Relaxed point defects in AlLaCaO4 (Cmcm)

Each is one defect in a periodic cell, named by the atoms that it adds and removes. Nearby atoms may have rearranged, and its site needn't be the most stable one. Unless it was free, the lattice is the bulk crystal's, which may come from another functional.

Ca in place of one Al atom (Al11Ca13La12O48, charge -1), loosely relaxed in r2SCAN:
84
Lattice="0 0 -10.5223 7.8708 6.1223 -5.2612 7.8708 -6.1223 -5.2612" pbc="T T T"
Al 10.565 -3.014 -17.166
O 10.553 -1.025 -17.173
La 13.133 -1.317 -17.101
O 13.071 1.037 -17.057
Ca 10.493 1.308 -17.109
O 9.341 -3.056 -15.923
O 9.183 3.068 -15.797
O 11.779 3.052 -15.761
Ca 7.871 -3.12 -14.47
Ca 10.513 -1.317 -14.474
O 13.134 -1.058 -14.473
O 7.881 -0.862 -14.485
O 10.493 1.044 -14.467
La 13.108 1.319 -14.47
La 7.872 1.359 -14.473
Al 10.481 3.027 -14.47
Ca 7.872 4.737 -14.471
O 7.863 -5.33 -14.435
O 11.772 3.057 -13.173
O 6.56 3.074 -13.143
O 9.179 3.072 -13.147
O 6.396 -3.025 -13.023
O 9.334 -3.048 -13.009
O 2.68 1.035 -11.893
O 13.06 1.033 -11.893
Ca 7.874 -4.811 -11.816
Al 5.178 -3.01 -11.774
Al 10.564 -3.012 -11.772
La 2.61 -1.314 -11.833
La 7.874 -1.348 -11.821
La 13.133 -1.314 -11.837
O 5.185 -1.021 -11.754
O 10.553 -1.024 -11.762
O 7.87 1.042 -11.829
Ca 5.247 1.308 -11.829
Ca 10.496 1.307 -11.83
Al 7.872 3.088 -11.824
O 7.872 5.069 -11.782
O 6.551 -3.064 -10.501
O 9.202 -3.059 -10.489
O 6.576 3.049 -10.515
O 9.172 3.047 -10.519
O 3.992 3.064 -10.546
O 11.759 3.068 -10.539
O 7.871 -5.08 -9.203
Al 7.871 -3.095 -9.211
Ca 5.228 -1.295 -9.211
Ca 10.514 -1.295 -9.209
O 7.87 -1.05 -9.212
O 2.64 -1.045 -9.21
O 13.101 -1.045 -9.211
O 5.244 1.056 -9.202
O 10.496 1.056 -9.205
La 2.645 1.34 -9.21
La 7.871 1.321 -9.211
La 13.095 1.341 -9.208
Al 5.268 3.032 -9.209
Al 10.475 3.031 -9.208
Ca 7.871 4.803 -9.211
O 6.541 -3.056 -7.931
O 9.193 -3.059 -7.92
O 3.985 3.068 -7.877
O 6.571 3.054 -7.899
O 9.165 3.056 -7.903
O 11.748 3.066 -7.869
Ca 7.871 -4.805 -6.615
Al 5.179 -3.013 -6.645
La 2.607 -1.317 -6.579
La 7.873 -1.347 -6.59
O 5.193 -1.026 -6.65
O 7.871 1.044 -6.597
Ca 5.251 1.308 -6.587
Al 7.87 3.089 -6.592
O 7.871 5.074 -6.621
O 2.681 1.034 -6.53
O 6.413 -3.063 -5.413
O 6.563 3.07 -5.271
O 3.97 3.053 -5.245
Ca 5.223 -1.319 -3.95
O 2.608 -1.058 -3.949
O 5.251 1.043 -3.943
La 2.633 1.319 -3.95
Al 5.262 3.028 -3.948
O 3.964 3.057 -2.657

La in place of one O atom (Al12Ca12La13O47, charge +1), loosely relaxed in r2SCAN:
84
Lattice="0 0 -10.5223 7.8708 6.1223 -5.2612 7.8708 -6.1223 -5.2612" pbc="T T T"
La 13.162 -1.301 -17.077
O 10.469 -1.038 -17.054
O 13.156 1.102 -17.119
Ca 10.493 1.38 -17.13
Al 10.566 -2.964 -17.021
O 9.18 3.019 -15.783
O 11.811 -2.975 -15.666
O 13.033 -0.964 -14.556
La 13 1.457 -14.618
O 7.975 -1.025 -14.481
O 10.521 1.082 -14.457
La 7.897 1.339 -14.473
Al 10.485 3.082 -14.492
O 7.927 -4.975 -14.373
Al 7.921 -2.954 -14.391
Ca 10.55 -1.255 -14.429
Ca 7.916 4.826 -14.341
O 3.985 -2.985 -13.169
Ca 14.786 -0.348 -13.215
O 9.215 3.055 -13.166
O 6.603 -2.951 -13.114
O 9.257 -2.967 -13.139
O 3.977 3.079 -13.05
O 6.588 3.055 -13.141
La 2.576 -1.222 -11.872
O 13.286 1.011 -11.863
Ca 10.525 1.35 -11.865
Al 7.906 3.023 -11.869
O 7.948 5.068 -11.887
Ca 7.89 -4.767 -11.834
Al 10.477 -3.069 -11.758
Al 5.256 -2.874 -11.844
La 7.91 -1.268 -11.776
O 5.236 -0.968 -11.796
O 7.888 1.08 -11.836
Ca 5.244 1.335 -11.776
O 10.506 -1.009 -11.705
O 2.746 1.155 -11.67
La 12.897 -1.376 -11.501
O 3.902 -3.024 -10.571
O 11.881 2.939 -10.553
O 9.282 2.981 -10.584
O 9.153 -3.042 -10.494
O 6.512 -2.908 -10.489
O 6.621 3.119 -10.498
O 11.728 -3.076 -10.368
Ca 8.311 4.735 -9.662
O 7.753 -5.028 -9.445
Al 7.849 -3.069 -9.214
Ca 5.271 -1.239 -9.199
O 2.661 -1.042 -9.197
O 7.928 -1.013 -9.151
La 7.885 1.386 -9.15
Al 10.576 3.005 -9.219
Ca 10.457 -1.298 -9.094
O 13.104 -1.013 -9.12
O 10.522 1.078 -9.078
O 5.35 1.16 -9.083
La 2.704 1.385 -9.131
La 13.171 1.376 -9.127
Al 5.295 3.174 -9.134
O 3.982 -3.052 -7.917
O 6.607 -3.058 -7.871
O 9.193 3.184 -7.911
O 6.623 3.421 -7.87
O 9.195 -3.09 -7.824
O 4.002 3.107 -7.758
Al 5.306 -3.051 -6.584
La 2.745 -1.31 -6.643
La 7.898 -1.27 -6.565
O 5.267 -1.053 -6.569
O 7.829 1.131 -6.644
O 2.636 1.089 -6.546
Ca 5.241 1.309 -6.537
Al 7.847 3.152 -6.511
La 8.093 -4.741 -6.307
O 7.823 5.072 -6.091
O 6.628 -2.99 -5.228
O 6.471 2.96 -5.244
O 2.765 -1.107 -4.136
Ca 5.231 -1.275 -3.949
O 5.233 1.025 -3.858
Al 5.235 2.915 -3.852
La 2.571 1.245 -3.84

La in place of one O atom (Al12Ca12La13O47, charge +3), loosely relaxed in r2SCAN:
84
Lattice="0 0 -10.5223 7.8708 6.1223 -5.2612 7.8708 -6.1223 -5.2612" pbc="T T T"
O 11.739 2.952 -18.305
O 10.559 -1.095 -17.161
Al 10.583 -3.133 -17.142
La 13.122 -1.332 -17.121
O 13.124 1.024 -17.078
Ca 10.502 1.291 -17.062
O 9.172 -3.088 -15.849
O 9.204 3.034 -15.716
O 11.828 3.016 -15.719
O 7.801 -5.037 -14.576
Al 7.835 -3.159 -14.509
Ca 10.55 -1.324 -14.501
O 13.125 -1.06 -14.467
Ca 7.871 4.83 -14.462
O 10.554 1.055 -14.35
La 13.117 1.301 -14.4
Al 10.584 3.101 -14.411
La 8.197 1.472 -14.159
O 6.53 -3.089 -13.15
O 11.728 -2.973 -13.25
O 9.129 -2.933 -13.233
O 6.621 3.072 -13.144
O 9.272 3.138 -13.058
Al 10.446 -2.992 -11.879
Ca 7.869 -4.829 -11.838
Al 5.247 -3.156 -11.754
La 2.574 -1.376 -11.765
La 7.84 -1.354 -11.759
La 13.14 -1.343 -11.82
O 10.521 -1.062 -11.755
O 2.635 1.03 -11.841
O 7.923 1.065 -11.764
Ca 5.275 1.282 -11.79
Al 7.888 3.199 -11.771
O 7.893 5.103 -11.843
O 5.237 -1.128 -11.75
O 13.226 1.098 -11.712
Ca 10.56 1.316 -11.726
O 9.166 -3.134 -10.574
O 3.955 3.061 -10.565
O 6.567 -3.152 -10.49
O 6.583 3.111 -10.508
O 9.192 3.095 -10.478
Ca 10.566 -1.354 -9.318
O 7.914 -1.096 -9.258
O 13.192 -1.128 -9.294
O 5.219 1.078 -9.281
La 2.583 1.333 -9.283
Al 5.25 3.111 -9.265
Al 7.886 -3.219 -9.241
Ca 5.261 -1.319 -9.229
O 2.642 -1.06 -9.205
O 10.514 1.038 -9.239
La 7.875 1.335 -9.233
La 13.092 1.28 -9.197
Al 10.466 2.996 -9.165
Ca 7.881 4.786 -9.158
O 7.899 -5.13 -9.149
O 9.288 -3.137 -7.988
O 6.511 3.022 -7.867
O 9.146 3.041 -7.856
O 3.991 -3.059 -7.829
O 6.64 -3.093 -7.838
Ca 4.908 1.477 -7.03
La 8.216 -1.462 -6.854
O 5.121 -0.925 -6.785
O 2.572 1.092 -6.716
Ca 7.875 -4.901 -6.607
O 8.02 0.976 -6.639
Al 5.296 -2.985 -6.539
La 2.631 -1.307 -6.543
Al 7.854 2.991 -6.531
O 7.801 4.975 -6.452
O 3.967 2.966 -5.318
O 3.984 -3.017 -5.186
O 6.559 -2.626 -5.207
La 6.427 0.019 -5.222
O 6.552 2.686 -5.243
La 2.637 1.286 -3.966
Al 5.286 2.986 -3.945
O 2.635 -1.094 -3.849
O 5.144 0.908 -3.683
Ca 4.969 -1.535 -3.495
O 3.986 3.039 -2.671

La in place of one O atom (Al12Ca12La13O47, charge +5), loosely relaxed in r2SCAN:
84
Lattice="0 0 -10.5223 7.8708 6.1223 -5.2612 7.8708 -6.1223 -5.2612" pbc="T T T"
La 13.187 -1.269 -17.195
Al 10.536 -3.01 -17.105
O 12.974 1.115 -17.054
Ca 10.516 1.273 -17.097
O 10.419 -1.081 -17.029
O 11.882 -2.973 -15.801
O 9.189 2.884 -15.81
O 9.146 -3.272 -15.745
La 7.871 -5.639 -14.463
Al 7.87 -2.815 -14.473
Ca 10.636 -1.28 -14.475
O 7.867 -1.076 -14.477
O 13.204 -1.002 -14.477
O 10.565 1.003 -14.473
La 7.869 1.145 -14.471
La 13.103 1.331 -14.47
Al 10.51 2.841 -14.471
Ca 7.872 4.065 -14.473
O 6.595 -3.268 -13.199
O 9.125 -3.311 -13.201
O 11.871 -2.972 -13.154
O 6.553 2.886 -13.135
O 9.189 2.883 -13.136
O 7.872 5.488 -12.442
O 5.32 -1.082 -11.91
O 10.401 -1.091 -11.925
O 2.773 1.115 -11.89
O 12.952 1.112 -11.894
Ca 5.227 1.272 -11.851
Al 5.204 -3.011 -11.841
Al 10.533 -3.02 -11.844
La 2.556 -1.271 -11.754
La 7.869 -1.343 -11.792
La 13.183 -1.271 -11.757
O 7.87 0.985 -11.755
Ca 10.511 1.267 -11.849
Al 7.872 2.815 -11.826
Ca 7.859 -4.658 -11.533
O 6.618 3.185 -10.559
O 9.129 3.186 -10.563
O 6.542 -3.037 -10.515
O 9.195 -3.043 -10.521
O 3.896 -2.915 -10.486
O 11.844 -2.908 -10.489
O 7.872 -5.065 -9.212
Al 7.871 -3.02 -9.211
Ca 5.334 -1.356 -9.212
Ca 10.409 -1.356 -9.211
O 7.87 -1.062 -9.213
O 2.125 -0.778 -9.217
O 13.614 -0.78 -9.218
O 5.328 1.089 -9.212
O 10.412 1.088 -9.219
La 7.871 1.319 -9.211
La 2.983 1.445 -9.216
La 12.754 1.446 -9.205
Al 5.345 3.211 -9.212
Al 10.397 3.212 -9.212
Ca 7.87 4.802 -9.21
O 6.547 -3.045 -7.901
O 9.199 -3.038 -7.908
O 3.898 -2.905 -7.935
O 11.845 -2.911 -7.937
O 6.612 3.183 -7.861
O 9.123 3.184 -7.866
Ca 7.883 -4.66 -6.888
La 2.557 -1.27 -6.675
O 7.872 0.986 -6.663
Al 5.208 -3.019 -6.579
La 7.872 -1.344 -6.634
Ca 5.229 1.269 -6.577
Al 7.87 2.817 -6.598
O 5.344 -1.091 -6.491
O 2.783 1.112 -6.527
O 7.868 5.484 -5.98
O 3.872 -2.969 -5.27
O 6.553 2.884 -5.287
O 6.617 -3.319 -5.22
O 2.537 -1.001 -3.952
O 5.176 1.004 -3.95
Al 5.231 2.842 -3.951
Ca 5.106 -1.28 -3.945
La 2.639 1.333 -3.949
O 3.86 -2.975 -2.624

La in place of one O atom (Al12Ca12La13O47, charge -1), loosely relaxed in r2SCAN:
84
Lattice="0 0 -10.5223 7.8708 6.1223 -5.2612 7.8708 -6.1223 -5.2612" pbc="T T T"
O 11.758 3.092 -18.369
La 13.176 -1.249 -17.199
Al 10.5 -2.99 -17.123
Ca 10.541 1.334 -17.128
O 10.453 -1.044 -17.029
O 13.111 1.134 -16.98
O 9.172 3.049 -15.831
O 11.78 3.069 -15.751
O 9.171 -3.191 -15.724
Ca 7.608 4.517 -14.869
Al 7.826 -2.796 -14.459
Ca 10.528 -1.301 -14.496
O 8.034 -0.985 -14.492
O 13.116 -1.045 -14.488
La 7.909 1.34 -14.464
Al 10.493 3.068 -14.45
O 10.475 1.065 -14.448
La 13.058 1.349 -14.41
La 8.26 -5.508 -13.859
O 11.776 -3.044 -13.235
O 6.548 3.102 -13.21
O 9.143 3.128 -13.2
O 9.052 -3.16 -13.114
O 6.499 -2.79 -13.126
O 11.782 3.003 -13.101
O 2.73 1.108 -11.984
Al 10.451 -3.124 -11.891
La 13.085 -1.323 -11.87
O 10.442 -1.088 -11.879
O 7.85 1.073 -11.898
O 13.136 1.065 -11.862
Ca 5.274 1.333 -11.926
Al 7.878 3.144 -11.871
Al 5.195 -2.949 -11.809
La 2.553 -1.286 -11.808
La 7.879 -1.309 -11.784
Ca 10.541 1.325 -11.79
O 5.157 -0.993 -11.735
O 7.862 5.144 -11.703
Ca 7.703 -4.779 -11.3
O 9.207 3.04 -10.571
O 4.002 3.108 -10.612
O 6.58 3.104 -10.575
O 9.158 -3.07 -10.479
O 6.529 -2.989 -10.456
O 13.015 -1.17 -9.373
La 2.974 1.253 -9.437
Ca 10.55 -1.3 -9.274
O 10.477 1.029 -9.259
O 5.338 1.051 -9.296
La 7.876 1.333 -9.278
Al 5.283 3.123 -9.272
Ca 5.243 -1.325 -9.199
O 7.887 -1.044 -9.193
La 13.41 1.275 -9.166
Al 10.526 2.961 -9.214
Ca 7.9 4.778 -9.19
O 7.834 -5.055 -9.073
Al 7.859 -2.998 -9.129
O 2.842 -1.087 -9.113
O 6.533 2.996 -7.961
O 9.175 3.01 -7.954
O 6.538 -3 -7.861
O 9.165 -3.012 -7.857
O 11.775 -2.985 -7.949
O 7.786 4.936 -6.75
Al 7.856 2.987 -6.686
Ca 7.878 -4.891 -6.628
La 2.628 -1.304 -6.587
La 7.883 -1.29 -6.597
O 5.199 -1.009 -6.609
O 7.901 1.043 -6.64
O 2.643 1.055 -6.58
Ca 5.2 1.313 -6.639
Al 5.239 -2.999 -6.544
O 6.498 2.892 -5.365
O 3.904 2.987 -5.333
O 3.95 -3.036 -5.238
O 6.551 -2.898 -5.247
Al 5.187 2.991 -3.999
Ca 5.096 -1.324 -3.919
O 2.591 -1.03 -3.942
O 5.214 1.039 -3.885
La 2.623 1.336 -3.926

La in place of one O atom (Al12Ca12La13O47, charge +2, atomic moments summing to 0.5 μB), loosely relaxed in r2SCAN:
84
Lattice="0 0 -10.5223 7.8708 6.1223 -5.2612 7.8708 -6.1223 -5.2612" pbc="T T T"
La 13.16 -1.304 -17.079
O 10.472 -1.039 -17.051
O 13.152 1.107 -17.121
Ca 10.489 1.372 -17.133
Al 10.563 -2.964 -17.022
O 9.18 3.022 -15.785
O 11.809 -2.994 -15.667
O 13.009 -0.962 -14.553
La 12.978 1.464 -14.624
O 7.972 -1.03 -14.486
O 10.521 1.088 -14.458
La 7.899 1.341 -14.479
Al 10.481 3.083 -14.486
O 7.927 -4.98 -14.386
Al 7.919 -2.952 -14.385
Ca 10.548 -1.25 -14.439
Ca 7.907 4.819 -14.359
O 3.991 -2.973 -13.171
Ca 14.717 -0.356 -13.222
O 9.212 3.059 -13.168
O 6.604 -2.954 -13.108
O 9.259 -2.971 -13.144
O 6.589 3.054 -13.144
O 3.981 3.062 -13.047
O 13.282 1.004 -11.866
Ca 10.516 1.349 -11.863
Al 7.906 3.021 -11.875
O 7.95 5.073 -11.885
Ca 7.883 -4.77 -11.823
Al 10.473 -3.075 -11.764
Al 5.263 -2.88 -11.841
La 2.612 -1.268 -11.835
La 7.915 -1.268 -11.774
O 5.242 -0.97 -11.776
O 7.89 1.081 -11.841
Ca 5.258 1.34 -11.767
O 10.499 -1.018 -11.694
O 2.705 1.135 -11.68
La 12.87 -1.377 -11.486
O 3.901 -3.02 -10.569
O 11.882 2.948 -10.551
O 9.284 2.979 -10.586
O 9.148 -3.062 -10.497
O 6.52 -2.943 -10.485
O 6.621 3.122 -10.499
O 11.728 -3.085 -10.367
Ca 8.295 4.713 -9.662
O 7.805 -5.065 -9.382
Al 7.856 -3.07 -9.206
Ca 5.284 -1.237 -9.197
O 2.656 -1.04 -9.196
O 7.922 -1.017 -9.154
La 7.885 1.378 -9.159
Al 10.576 3.006 -9.217
Ca 10.453 -1.289 -9.086
O 13.099 -1.02 -9.117
O 10.525 1.08 -9.071
O 5.353 1.162 -9.075
La 2.71 1.388 -9.128
La 13.162 1.379 -9.118
Al 5.294 3.169 -9.133
O 6.61 -3.071 -7.868
O 3.98 -3.048 -7.915
O 9.198 3.188 -7.913
O 6.63 3.445 -7.881
O 9.201 -3.079 -7.831
O 4.006 3.102 -7.752
O 7.823 1.142 -6.653
Al 5.303 -3.044 -6.586
La 2.741 -1.315 -6.638
La 7.895 -1.255 -6.566
O 5.269 -1.054 -6.569
O 2.634 1.086 -6.555
Ca 5.256 1.312 -6.542
Al 7.856 3.162 -6.525
La 8.073 -4.688 -6.296
O 7.888 5.1 -6.142
O 6.627 -2.997 -5.227
O 6.481 2.993 -5.249
O 2.748 -1.089 -4.12
Ca 5.241 -1.276 -3.959
O 5.235 1.027 -3.869
La 2.606 1.283 -3.876
Al 5.245 2.921 -3.852

La in place of one O atom (Al12Ca12La13O47, charge +4, atomic moments summing to 0.4 μB), loosely relaxed in r2SCAN:
84
Lattice="0 0 -10.5223 7.8708 6.1223 -5.2612 7.8708 -6.1223 -5.2612" pbc="T T T"
O 11.734 2.946 -18.297
O 10.563 -1.097 -17.164
Al 10.585 -3.14 -17.144
La 13.128 -1.337 -17.126
O 13.138 1.025 -17.083
Ca 10.502 1.294 -17.059
O 9.157 -3.069 -15.855
O 9.18 3.036 -15.692
O 11.816 3.003 -15.719
O 7.802 -5.042 -14.571
Al 7.835 -3.208 -14.509
Ca 10.6 -1.331 -14.518
O 13.12 -1.059 -14.477
Ca 7.875 4.843 -14.459
La 13.12 1.305 -14.401
Al 10.588 3.106 -14.405
O 10.533 1.039 -14.35
La 8.207 1.483 -14.15
O 9.12 -2.857 -13.263
O 6.535 -3.069 -13.155
O 11.728 -2.963 -13.25
O 4.003 3.016 -13.184
O 6.647 3.072 -13.172
O 9.281 3.128 -13.051
Al 10.439 -2.979 -11.887
Ca 7.861 -4.843 -11.826
Al 5.243 -3.154 -11.751
La 2.562 -1.379 -11.758
La 13.137 -1.327 -11.82
O 2.618 1.029 -11.837
O 7.919 1.051 -11.782
Ca 5.272 1.281 -11.789
Al 7.891 3.202 -11.771
O 7.898 5.097 -11.838
La 7.834 -1.361 -11.729
O 5.235 -1.128 -11.744
O 10.533 -1.057 -11.743
O 13.249 1.118 -11.691
Ca 10.562 1.314 -11.716
O 9.151 -3.136 -10.59
O 3.95 3.061 -10.563
O 6.557 -3.149 -10.478
O 6.577 3.1 -10.523
O 9.192 3.084 -10.476
Ca 10.582 -1.357 -9.326
O 7.914 -1.095 -9.266
O 13.19 -1.14 -9.299
O 5.215 1.084 -9.276
La 2.598 1.329 -9.284
Al 5.254 3.108 -9.271
Al 7.886 -3.234 -9.243
Ca 5.252 -1.313 -9.228
O 2.65 -1.063 -9.199
O 10.52 1.036 -9.237
La 7.873 1.344 -9.235
La 13.07 1.266 -9.178
Al 10.461 2.993 -9.16
Ca 7.881 4.784 -9.16
O 7.894 -5.131 -9.149
O 9.303 -3.136 -8.007
O 6.513 3.027 -7.874
O 4.001 -3.062 -7.824
O 6.655 -3.088 -7.82
O 9.146 3.03 -7.846
Ca 4.907 1.513 -7.023
La 8.236 -1.457 -6.898
O 5.115 -0.895 -6.785
O 2.555 1.106 -6.739
Ca 7.889 -4.915 -6.616
O 8.019 0.964 -6.626
Al 5.306 -3.001 -6.527
La 2.626 -1.304 -6.542
Al 7.847 2.989 -6.529
O 7.794 4.965 -6.444
La 6.397 0.004 -5.254
O 6.531 2.64 -5.261
O 3.959 2.958 -5.315
O 3.998 -3.009 -5.177
O 6.583 -2.54 -5.179
La 2.633 1.284 -3.971
Al 5.287 2.987 -3.951
O 2.624 -1.099 -3.847
O 5.158 0.882 -3.691
Ca 4.933 -1.534 -3.484

La in place of one Ca atom (Al12Ca11La13O48, charge +1), relaxed in r2SCAN:
84
Lattice="0 0 -10.5223 7.8708 6.1223 -5.2612 7.8708 -6.1223 -5.2612" pbc="T T T"
Al 10.491 -3.03 -17.105
La 13.088 -1.326 -17.085
O 10.495 -1.05 -17.106
O 13.107 1.058 -17.099
Ca 10.5 1.309 -17.109
O 9.182 -3.062 -15.788
O 11.807 -3.056 -15.787
O 9.18 3.053 -15.784
O 7.869 -5.053 -14.473
Al 7.869 -3.074 -14.472
Ca 10.493 -1.313 -14.473
O 7.869 -1.065 -14.472
O 13.116 -1.054 -14.471
O 10.49 1.046 -14.474
La 7.868 1.286 -14.475
La 13.126 1.331 -14.473
Al 10.509 2.991 -14.472
La 7.87 4.838 -14.473
O 6.557 -3.062 -13.156
O 9.182 -3.062 -13.156
O 11.807 -3.058 -13.157
O 6.558 3.051 -13.159
O 9.18 3.051 -13.159
La 2.651 -1.327 -11.857
La 13.087 -1.327 -11.857
O 7.87 5.081 -11.889
Ca 7.869 -4.782 -11.814
Al 5.247 -3.031 -11.839
Al 10.491 -3.031 -11.839
La 7.869 -1.331 -11.833
O 5.244 -1.05 -11.842
O 10.495 -1.05 -11.842
O 2.631 1.058 -11.843
O 7.869 1.059 -11.838
O 13.108 1.057 -11.843
Ca 5.238 1.309 -11.832
Ca 10.5 1.309 -11.832
Al 7.869 3.061 -11.827
O 3.932 -3.054 -10.524
O 6.559 -3.06 -10.526
O 9.179 -3.06 -10.525
O 11.805 -3.055 -10.525
O 6.56 3.073 -10.527
O 9.178 3.073 -10.527
O 7.869 -5.077 -9.212
Al 7.869 -3.087 -9.211
Ca 5.253 -1.317 -9.212
Ca 10.484 -1.316 -9.212
O 7.868 -1.054 -9.21
O 2.591 -1.04 -9.209
O 13.146 -1.041 -9.21
O 5.249 1.055 -9.213
O 10.489 1.055 -9.213
La 7.869 1.324 -9.211
La 2.657 1.36 -9.212
La 13.082 1.361 -9.213
Al 5.254 3.036 -9.211
Al 10.484 3.036 -9.211
Ca 7.87 4.803 -9.212
O 3.932 -3.057 -7.897
O 6.558 -3.06 -7.897
O 9.179 -3.061 -7.897
O 11.806 -3.056 -7.897
O 6.559 3.071 -7.894
O 9.179 3.07 -7.894
Ca 7.868 -4.782 -6.608
Al 5.247 -3.03 -6.582
La 2.652 -1.328 -6.561
La 7.868 -1.332 -6.587
O 5.243 -1.05 -6.584
O 2.63 1.058 -6.577
O 7.868 1.058 -6.58
Ca 5.239 1.309 -6.586
Al 7.869 3.066 -6.594
O 7.87 5.08 -6.541
O 3.931 -3.057 -5.264
O 6.556 -3.061 -5.266
O 6.558 3.054 -5.262
Ca 5.245 -1.314 -3.951
O 5.249 1.046 -3.952
La 2.612 1.33 -3.951
Al 5.23 2.995 -3.95
O 2.621 -1.053 -3.948
O 3.932 -3.058 -2.635

Al in place of one O atom (Al13Ca12La12O47, charge +1), loosely relaxed in r2SCAN:
84
Lattice="0 0 -10.5223 7.8708 6.1223 -5.2612 7.8708 -6.1223 -5.2612" pbc="T T T"
O 11.803 -3.047 -18.402
Al 10.472 -3.134 -17.091
La 13.115 -1.361 -17.083
O 13.099 1.059 -17.112
Ca 10.454 1.316 -17.062
O 10.387 -1.153 -16.974
O 9.154 3.121 -15.781
O 9.068 -3.395 -15.71
Al 7.845 -4.923 -15.162
O 7.874 -1.003 -14.6
Ca 10.583 -1.28 -14.476
O 13.125 -1.069 -14.498
O 10.495 1.067 -14.505
La 7.868 1.346 -14.517
La 13.068 1.339 -14.535
Al 10.495 3.051 -14.464
Al 7.868 -2.763 -14.302
Ca 7.871 4.636 -14.312
O 3.919 -2.997 -13.13
O 11.824 -2.998 -13.124
O 6.525 -2.835 -13.113
O 9.224 -2.841 -13.127
O 6.55 3.016 -13.143
O 9.19 3.015 -13.14
O 2.672 1.054 -11.964
O 13.04 1.06 -11.96
Ca 7.866 -4.769 -11.788
Al 5.215 -2.901 -11.818
Al 10.524 -2.896 -11.821
La 2.552 -1.28 -11.815
La 13.194 -1.27 -11.818
O 10.542 -0.981 -11.75
O 7.865 1.066 -11.828
Ca 5.205 1.314 -11.838
Ca 10.53 1.314 -11.839
Al 7.867 3.019 -11.819
O 7.866 5.017 -11.838
La 7.869 -1.247 -11.73
O 5.189 -0.981 -11.745
O 3.913 -3.043 -10.519
O 6.536 -3.011 -10.523
O 9.195 -3.013 -10.533
O 11.821 -3.038 -10.517
O 3.9 3.022 -10.492
O 6.538 3.014 -10.515
O 9.189 3.016 -10.511
O 11.825 3.027 -10.498
O 7.867 -5.078 -9.405
Al 7.868 -3.042 -9.256
Ca 7.866 4.769 -9.324
Ca 5.214 -1.329 -9.195
Ca 10.522 -1.334 -9.194
O 7.865 -1.067 -9.184
La 7.869 1.323 -9.17
Al 5.248 3.036 -9.186
Al 10.486 3.04 -9.189
O 2.636 -1.067 -9.14
O 13.088 -1.072 -9.134
O 5.204 1.019 -9.142
O 10.532 1.016 -9.148
La 2.767 1.309 -9.088
La 12.957 1.303 -9.088
O 6.573 -3.105 -7.905
O 9.175 -3.096 -7.919
O 3.94 -3.032 -7.887
O 9.207 2.945 -7.886
O 6.537 2.954 -7.891
Ca 7.895 -4.963 -7.174
O 7.879 4.982 -6.995
Al 5.263 -3.133 -6.566
La 2.619 -1.362 -6.563
La 7.867 -1.365 -6.592
O 2.641 1.056 -6.591
Al 7.871 3.11 -6.632
O 5.351 -1.15 -6.454
O 7.864 1.018 -6.541
Ca 5.284 1.32 -6.544
O 6.582 3.129 -5.261
O 6.644 -3.374 -5.168
Ca 5.16 -1.288 -3.96
O 2.611 -1.07 -3.973
O 5.246 1.065 -3.988
La 2.676 1.338 -4.024
Al 5.242 3.054 -3.941

Al in place of one O atom (Al13Ca12La12O47, charge +3), loosely relaxed in r2SCAN:
84
Lattice="0 0 -10.5223 7.8708 6.1223 -5.2612 7.8708 -6.1223 -5.2612" pbc="T T T"
O 11.804 -3.013 -18.404
Al 10.493 -3.148 -17.093
La 13.104 -1.369 -17.095
O 13.058 1.05 -17.12
Ca 10.491 1.297 -17.042
O 10.361 -1.184 -16.911
O 9.053 -3.59 -15.757
O 9.15 3.064 -15.784
Al 7.871 -5.059 -15.264
O 7.87 -1.067 -14.654
Ca 10.598 -1.271 -14.469
O 13.105 -1.052 -14.543
O 10.49 1.068 -14.487
La 13.057 1.332 -14.537
Al 10.5 3.046 -14.46
Al 7.87 -2.824 -14.384
La 7.87 1.302 -14.433
Ca 7.871 4.578 -14.316
O 6.527 -2.964 -13.193
O 9.214 -2.964 -13.194
O 3.891 -2.983 -13.111
O 11.849 -2.983 -13.111
O 6.551 3.017 -13.139
O 9.19 3.018 -13.138
O 2.718 1.047 -12.014
O 13.024 1.048 -12.014
Ca 5.223 1.319 -11.882
Ca 10.517 1.319 -11.881
Ca 7.87 -4.812 -11.805
Al 5.228 -2.944 -11.837
Al 10.513 -2.942 -11.837
La 2.619 -1.268 -11.766
La 7.87 -1.276 -11.792
La 13.12 -1.267 -11.769
O 5.228 -1.011 -11.775
O 10.512 -1.01 -11.776
O 7.871 1.053 -11.841
Al 7.87 3.03 -11.822
O 7.869 5.017 -11.824
O 6.554 -3.041 -10.569
O 9.187 -3.04 -10.569
O 3.926 -3.047 -10.517
O 11.814 -3.046 -10.516
O 3.912 2.992 -10.478
O 6.55 3.018 -10.507
O 9.19 3.018 -10.507
O 11.827 2.992 -10.478
O 7.87 -5.104 -9.383
Ca 7.87 4.771 -9.414
Al 7.87 -2.989 -9.311
O 7.87 -1.047 -9.261
Ca 5.245 -1.338 -9.199
Ca 10.495 -1.338 -9.199
O 2.654 -1.064 -9.19
O 13.087 -1.065 -9.193
La 7.87 1.33 -9.208
Al 5.284 3.1 -9.161
Al 10.457 3.099 -9.161
La 2.842 1.31 -9.056
La 12.899 1.311 -9.054
O 5.304 1.071 -9.026
O 10.437 1.071 -9.026
O 6.556 -3.04 -7.95
O 9.184 -3.041 -7.95
O 3.935 -3.013 -7.881
O 6.616 3.246 -7.845
O 9.125 3.245 -7.845
Ca 7.869 -4.734 -7.249
Al 5.247 -3.147 -6.571
La 2.634 -1.366 -6.571
La 7.871 -1.34 -6.634
O 7.87 1.031 -6.626
O 2.682 1.052 -6.598
Al 7.87 2.87 -6.567
Ca 5.248 1.297 -6.519
O 5.377 -1.184 -6.388
O 7.87 5.803 -5.84
O 6.59 3.065 -5.262
O 6.687 -3.589 -5.234
O 2.635 -1.053 -4.018
O 5.25 1.067 -3.965
La 2.683 1.332 -4.014
Ca 5.142 -1.271 -3.946
Al 5.24 3.045 -3.938
